Relaxed surfaces of ScMo2B4P (P-6m2)

Miller indices refer to the conventional cell with roughly a = 3.1 Å, c = 9.9 Å. A slab's termination, or an adsorbate's site, needn't be the most stable one. Unless it was free, the lattice is the bulk crystal's, which may come from another functional.

A (0001) slab (16 B, 8 Mo, 4 P and 4 Sc atoms), relaxed in r2SCAN:
32
Lattice="3.1083 0 0 0 5.3837 0 0 0 34.9233" pbc="T T F"
P 1.554 4.444 7.48
Mo 1.554 2.766 9.184
Mo 0 5.346 9.165
B 1.554 0.905 10.666
B 0 1.788 10.659
B 0 3.592 10.673
B 1.554 4.487 10.707
Sc 0 0 12.466
Sc 1.554 2.689 12.462
B 1.554 0.896 14.181
B 0 1.795 14.201
B 0 3.589 14.193
B 1.554 4.488 14.205
Mo 0 0.011 15.806
Mo 1.554 2.684 15.799
P 0 1.795 17.469
P 1.554 4.487 17.455
Mo 1.554 2.703 19.118
Mo 0 5.375 19.124
B 1.554 0.897 20.73
B 0 1.796 20.719
B 0 3.588 20.742
B 1.554 4.487 20.723
Sc 1.554 2.692 22.457
Sc 0 5.38 22.462
B 1.554 0.9 24.25
B 0 1.796 24.216
B 0 3.597 24.257
B 1.554 4.48 24.265
Mo 0 0.075 25.739
Mo 1.554 2.654 25.759
P 0 1.752 27.443

A (0001) slab (8 B, 4 Mo, 2 P and 2 Sc atoms), relaxed in r2SCAN with the first 8 atoms held:
16
Lattice="3.1083 0 0 -1.5541 2.6918 0 0 0 33.2611" pbc="T T F"
Sc 0 0 12.456
B 1.554 0.897 14.191
B 0 1.795 14.202
Mo 0 0 15.799
P 0 1.795 17.462
Mo 0 0 19.124
B 1.554 0.897 20.733
B 0 1.795 20.721
P 0 1.795 7.388
Mo 0 0 9.114
B 1.554 0.897 10.658
B 0 1.795 10.697
Sc 0 0 22.475
B 1.554 0.897 24.266
B 0 1.795 24.263
Mo 0 0 25.693

A (10-13) slab (20 B, 10 Mo, 5 P and 5 Sc atoms), relaxed in r2SCAN with the first 12 atoms held:
40
Lattice="3.1083 0 0 1.5541 12.8626 0 0 0 24.0697" pbc="T T F"
B 1.554 3.626 10.251
B 3.108 8.016 10.334
B 1.554 2.49 11.64
B 3.108 6.899 11.738
P 1.554 11.126 11.689
Mo 1.554 0.12 12.035
Sc 3.108 4.413 12.039
Mo 1.554 8.705 12.043
B 3.108 1.936 12.346
B 1.554 6.326 12.429
B 3.108 0.8 13.736
P 3.108 9.436 13.785
P 3.108 1.674 7.381
B 1.554 5.758 7.574
B 3.108 10.386 7.698
Sc 3.108 7.793 7.821
Mo 1.554 3.493 8.008
B 3.108 5.279 7.995
Mo 1.554 12.033 8.001
B 1.554 9.722 8.068
B 3.108 4.157 9.565
B 1.554 8.594 9.609
P 3.109 12.842 9.592
Mo 3.109 1.845 9.907
Sc 1.554 6.115 9.98
Mo 3.108 10.4 9.972
B 1.554 5.241 13.818
Sc 1.554 2.707 14.094
Mo 3.107 7.02 14.142
Mo 1.554 11.321 14.072
B 1.554 0.242 14.492
B 3.108 4.689 14.539
Mo 1.554 5.258 16.025
Mo 3.108 9.662 16.035
B 3.108 11.967 15.999
B 3.108 3.564 16.126
P 1.554 7.676 16.19
Sc 3.108 1.033 16.264
B 1.554 11.278 16.379
B 1.554 3.036 16.531

A (11-26) slab (40 B, 20 Mo, 10 P and 10 Sc atoms), relaxed in r2SCAN:
80
Lattice="5.3837 0 0 0 13.6816 0 0 0 25.2416" pbc="T T F"
P 1.835 1.633 7.334
Sc 2.68 8.441 7.502
B 1.888 6 7.568
B 3.513 5.98 7.555
Mo 2.659 3.882 7.739
B 1.813 10.86 7.74
B 3.532 10.873 7.717
Mo 2.715 12.93 7.738
P 4.593 0.558 8.344
B 4.508 4.921 8.469
B 0.893 4.96 8.492
Sc 5.38 7.329 8.601
B 0.879 9.686 8.578
B 4.464 9.686 8.582
Mo 0.036 2.756 8.746
Mo 5.343 11.884 8.694
Mo 2.723 1.721 9.747
B 3.598 3.934 9.738
B 1.809 3.937 9.764
B 1.779 8.633 9.809
B 3.584 8.629 9.791
P 1.77 13.134 9.783
Sc 2.691 6.306 9.853
Mo 2.685 10.827 9.885
B 0.898 2.861 10.836
Mo 5.362 0.658 10.888
B 4.483 2.86 10.863
Sc 5.379 5.224 10.922
B 0.886 7.552 10.939
B 4.479 7.563 10.949
Mo 5.38 9.788 10.879
P 4.507 12.074 10.89
B 1.794 1.788 11.97
B 3.585 1.812 11.981
Mo 2.691 13.254 12.046
Sc 2.691 4.161 12.077
B 1.782 6.509 12.132
B 3.586 6.505 12.138
Mo 2.683 8.718 12.067
P 1.783 10.982 12.1
B 0.894 0.732 13.103
B 4.474 0.729 13.11
P 4.475 9.937 13.141
Sc 0 3.077 13.165
Mo 0 7.666 13.196
Mo 5.374 12.201 13.175
B 0.893 5.425 13.261
B 4.485 5.45 13.272
Sc 2.687 2.014 14.32
B 1.787 13.356 14.293
B 3.578 13.368 14.303
B 1.791 4.378 14.379
B 3.59 4.377 14.406
Mo 2.67 6.58 14.353
P 1.815 8.846 14.352
Mo 2.688 11.132 14.362
Sc 5.383 0.932 15.389
Mo 5.377 10.093 15.357
B 4.471 12.286 15.432
B 0.907 3.304 15.504
B 4.501 3.301 15.477
Mo 0.031 5.517 15.495
P 4.462 7.785 15.459
B 0.892 12.29 15.451
Mo 2.728 4.482 16.496
Mo 2.651 9.035 16.548
Sc 2.688 13.591 16.641
B 3.585 2.278 16.75
B 1.772 11.233 16.66
B 3.571 11.233 16.663
B 1.816 2.317 16.773
P 1.901 6.68 16.898
Mo 5.35 3.356 17.503
Mo 0.024 7.989 17.504
B 0.84 10.046 17.524
B 4.505 10.059 17.501
B 4.58 1.238 17.674
B 0.821 1.257 17.687
Sc 5.372 12.478 17.739
P 4.527 5.605 17.907

A (10-12) slab (20 B, 10 Mo, 5 P and 5 Sc atoms), relaxed in r2SCAN with the first 13 atoms held:
40
Lattice="3.1083 0 0 0 11.3674 0 0 0 25.9607" pbc="T T F"
P 0 2.709 11.398
Mo 1.554 4.598 11.395
B 0 6.44 11.367
Mo 0 0.395 12.192
B 1.554 9.931 12.226
B 0 5.58 12.942
Sc 1.554 7.543 12.979
B 0 9.496 13.01
B 1.554 5.165 13.738
P 1.554 1.434 13.769
Mo 0 3.323 13.766
B 0 8.656 14.596
Mo 1.554 10.488 14.562
B 1.554 1.106 7.594
Mo 0 2.72 7.617
B 0 0.586 8.105
Sc 1.554 10.048 8.219
B 0 8.021 8.327
B 1.554 7.644 8.825
P 1.554 4.06 8.872
Mo 0 5.943 9.187
Mo 1.554 1.667 9.826
B 0 11.18 9.819
B 1.554 6.844 10.61
Sc 0 8.839 10.645
B 1.554 10.781 10.604
Sc 0 6.26 15.318
B 1.554 4.314 15.356
B 1.554 8.262 15.402
P 0 0.19 16.088
Mo 1.554 2.082 16.076
B 0 3.917 16.169
Mo 0 9.217 16.949
B 1.554 7.429 17.067
B 0 7.036 17.651
Sc 1.554 5.014 17.766
B 0 3.068 17.881
Mo 0 0.797 18.257
B 1.554 2.471 18.357
P 1.554 10.244 18.713
